Relaxed point defects in Ni31Si12 (P321)

Each is one defect in a periodic cell, named by the atoms that it adds and removes. Nearby atoms may have rearranged, and its site needn't be the most stable one. Unless it was free, the lattice is the bulk crystal's, which may come from another functional.

One interstitial H atom (HNi31Si12), relaxed in r2SCAN with the lattice free:
44
Lattice="3.3044 5.7142 -0.0039 3.3072 -5.7158 -0.0014 0.0098 0.0027 -12.1997" pbc="T T T"
Si 2.18 -3.7 -12.184
Si 5.446 -1.95 -12.183
Si 2.319 -0.008 -12.184
Ni 3.313 -1.896 -11.361
Ni 4.492 0.285 -11.084
Ni 1.358 1.738 -11.086
Ni 4.125 3.739 -11.082
Si 3.34 -5.668 -9.859
Ni 2.299 -3.661 -9.84
Ni 5.334 -1.871 -9.815
Ni 2.292 -0.149 -9.844
Si 3.303 1.907 -9.52
Si 3.281 -1.906 -8.9
Ni 4.495 0.233 -8.552
Ni 1.218 1.698 -8.556
Ni 4.225 3.792 -8.567
H 2.652 4.367 -8.249
Ni 6.598 -0.018 -7.394
Ni 2.478 -3.368 -7.256
Ni 2.458 -0.437 -7.266
Ni 4.827 -1.899 -7.22
Ni 3.3 1.933 -7.01
Si 1.075 -1.82 -6.106
Si 4.487 0.06 -6.127
Si 1.075 1.801 -6.135
Ni 3.299 -1.891 -5.207
Ni 3.303 -5.697 -5.028
Ni 2.463 0.466 -4.926
Ni 4.979 1.923 -4.923
Ni 2.473 3.371 -4.946
Ni 4.165 -3.775 -3.719
Ni 1.233 -1.683 -3.707
Ni 4.515 -0.203 -3.718
Si 3.3 1.923 -3.329
Si 3.302 -1.886 -2.795
Si 3.304 -5.694 -2.716
Ni 2.192 0.254 -2.356
Ni 5.306 1.8 -2.364
Ni 2.406 3.718 -2.364
Ni 4.119 -3.459 -1.217
Ni 1.528 -1.806 -1.213
Ni 4.269 -0.389 -1.224
Ni 3.302 1.925 -0.788
Ni 3.316 -5.695 -0.364
